Relaxed crystal structures

Cs3Er2Br3Cl6 (P-3m1), relaxed in r2SCAN+rVV10:
{"group": "P-3m1", "cell": {"a": 7.553, "c": 9.387}, "sites": [["Cs", "1a", 0, 0, 0], ["Cs", "2d", "1/3", "2/3", 0.3509], ["Er", "2d", "1/3", "2/3", 0.8045], ["Br", "3e", 0.5, 0, 0], ["Cl", "6i", 0.1683, 0.8317, 0.67]]}

Cs2ErInBr6 (Fm-3m), relaxed in r2SCAN+rVV10:
{"group": "Fm-3m", "cell": {"a": 11.658}, "sites": [["Cs", "8c", 0.25, 0.25, 0.25], ["Er", "4a", 0, 0, 0], ["In", "4b", 0.5, 0.5, 0.5], ["Br", "24e", 0.2351, 0, 0]]}

Cs2ErInBr6 (P21/c), relaxed in r2SCAN+rVV10:
{"group": "P2_1/n", "cell": {"a": 7.807, "b": 8.472, "c": 11.68, "beta": 90.94}, "sites": [["Er", "2a", 0, 0, 0], ["In", "2d", 0, 0, 0.5], ["Cs", "4e", 0.5296, 0.9282, 0.2531], ["Br", "4e", 0.0681, 0.008, 0.2326], ["Br", "4e", 0.7039, 0.1721, 0.0326], ["Br", "4e", 0.1732, 0.2807, 0.9681]]}

Cs2ErGaBr6 (P21/c), relaxed in r2SCAN+rVV10:
{"group": "P2_1/n", "cell": {"a": 7.987, "b": 8.034, "c": 11.463, "beta": 90.43}, "sites": [["Er", "2a", 0, 0, 0], ["Ga", "2d", 0, 0, 0.5], ["Cs", "4e", 0.5098, 0.9611, 0.2494], ["Br", "4e", 0.0464, -0.0036, 0.2386], ["Br", "4e", 0.7222, 0.1995, 0.0258], ["Br", "4e", 0.1981, 0.279, 0.9803]]}

Cs2ErGaBr6 (P21/c), relaxed in r2SCAN:
{"group": "P2_1/n", "cell": {"a": 8.081, "b": 8.135, "c": 11.549, "beta": 90.16}, "sites": [["Er", "2a", 0, 0, 0], ["Ga", "2d", 0, 0, 0.5], ["Cs", "4e", 0.5085, 0.9637, 0.2498], ["Br", "4e", 0.046, 0.0004, 0.2373], ["Br", "4e", 0.7273, 0.202, 0.0252], ["Br", "4e", 0.2008, 0.2735, 0.9786]]}

Cs4Er2InGaBr12 (P-1), relaxed in r2SCAN+rVV10:
{"group": "P-1", "cell": {"a": 7.994, "b": 8.133, "c": 11.61, "alpha": 89.11, "beta": 90.9, "gamma": 90.02}, "sites": [["Er", "1a", 0, 0, 0], ["Er", "1h", 0.5, 0.5, 0.5], ["In", "1b", 0, 0, 0.5], ["Ga", "1e", 0.5, 0.5, 0], ["Cs", "2i", 0.5187, 0.9502, 0.244], ["Cs", "2i", 0.9917, 0.4516, 0.2437], ["Br", "2i", 0.058, -0.0067, 0.2334], ["Br", "2i", 0.4505, 0.5004, 0.2624], ["Br", "2i", 0.7266, 0.2026, 0.0282], ["Br", "2i", 0.2021, 0.2738, 0.977], ["Br", "2i", 0.7944, 0.6702, 0.4709], ["Br", "2i", 0.3326, 0.7934, 0.519]]}

Cs2AgErBr6 (Fm-3m), relaxed in r2SCAN:
{"group": "Fm-3m", "cell": {"a": 11.208}, "sites": [["Cs", "8c", 0.25, 0.25, 0.25], ["Er", "4a", 0, 0, 0], ["Ag", "4b", 0.5, 0.5, 0.5], ["Br", "24e", 0.2458, 0, 0]]}

Cs2TlErBr6 (P21/c), relaxed in r2SCAN+rVV10:
{"group": "P2_1/n", "cell": {"a": 7.83, "b": 8.497, "c": 11.7, "beta": 90.88}, "sites": [["Er", "2a", 0, 0, 0], ["Tl", "2d", 0, 0, 0.5], ["Cs", "4e", 0.5297, 0.9266, 0.2529], ["Br", "4e", 0.0718, 0.0099, 0.2313], ["Br", "4e", 0.7045, 0.1706, 0.034], ["Br", "4e", 0.1704, 0.2804, 0.9658]]}

Cs2ErInBr4Cl2 (P21/c), relaxed in r2SCAN+rVV10:
{"group": "P2_1/n", "cell": {"a": 8.05, "b": 8.411, "c": 11.005, "beta": 90.76}, "sites": [["Er", "2a", 0, 0, 0], ["In", "2d", 0, 0, 0.5], ["Cs", "4e", 0.5019, 0.9332, 0.25], ["Cl", "4e", 0.0806, 0.0214, 0.228], ["Br", "4e", 0.7228, 0.1875, 0.0402], ["Br", "4e", 0.1849, 0.2716, 0.9547]]}

Cs2ErInBr6 (P21/c), relaxed in HSEsol:
{"group": "P2_1/n", "cell": {"a": 7.934, "b": 8.441, "c": 11.595, "beta": 90.46}, "sites": [["Er", "2a", 0, 0, 0], ["In", "2d", 0, 0, 0.5], ["Cs", "4e", 0.5232, 0.9303, 0.2516], ["Br", "4e", 0.0769, 0.0156, 0.2308], ["Br", "4e", 0.7151, 0.1779, 0.0377], ["Br", "4e", 0.1773, 0.2752, 0.9608]]}

Cs2ErInBr6 (C2/c), relaxed in r2SCAN+rVV10:
{"group": "C2/c", "cell": {"a": 27.356, "b": 8.167, "c": 13.434, "beta": 99.31}, "sites": [["Er", "4e", 0, 0.783, 0.25], ["Er", "4d", 0.25, 0.25, 0.5], ["Cs", "8f", 0.0521, 0.2708, 0.4289], ["Cs", "8f", 0.1581, 0.312, 0.1469], ["In", "8f", 0.1574, 0.8274, 0.3091], ["Br", "8f", 0.0596, 0.0272, 0.1917], ["Br", "8f", 0.058, 0.5454, 0.1827], ["Br", "8f", 0.06, 0.7703, 0.434], ["Br", "8f", 0.2473, 0.3786, 0.689], ["Br", "8f", 0.1711, 0.0469, 0.5137], ["Br", "8f", 0.179, 0.4782, 0.4174]]}

Cs2ErInBr6 (C2/c), relaxed in r2SCAN+rVV10:
{"group": "C2/c", "cell": {"a": 27.921, "b": 8.036, "c": 13.338, "beta": 99.56}, "sites": [["Er", "4e", 0, 0.7691, 0.25], ["Er", "4d", 0.25, 0.25, 0.5], ["Cs", "8f", 0.0522, 0.2555, 0.432], ["In", "8f", 0.1544, 0.3176, 0.1304], ["Cs", "8f", 0.1589, 0.8114, 0.2875], ["Br", "8f", 0.0546, 0.0198, 0.1824], ["Br", "8f", 0.0574, 0.526, 0.1817], ["Br", "8f", 0.0597, 0.7589, 0.4365], ["Br", "8f", 0.2552, 0.3709, 0.6945], ["Br", "8f", 0.1798, 0.0191, 0.5331], ["Br", "8f", 0.1726, 0.4626, 0.442]]}

Cs2ErInBr6 (I4/m), relaxed in r2SCAN+rVV10:
{"group": "I4/m", "cell": {"a": 17.923, "c": 11.637}, "sites": [["Er", "2a", 0, 0, 0], ["Er", "8h", 0.1909, 0.4078, 0], ["In", "2b", 0, 0, 0.5], ["In", "8h", 0.2487, 0.0827, 0], ["Cs", "4d", 0, 0.5, 0.25], ["Cs", "16i", 0.1089, 0.2102, 0.283], ["Br", "4e", 0, 0, 0.2344], ["Br", "16i", 0.1966, 0.4053, 0.2383], ["Br", "8h", 0.0649, 0.14, 0], ["Br", "8h", 0.2422, 0.2619, 0], ["Br", "8h", 0.0459, 0.3651, 0], ["Br", "8h", 0.1493, 0.5551, 0], ["Br", "8h", 0.3373, 0.4521, 0]]}
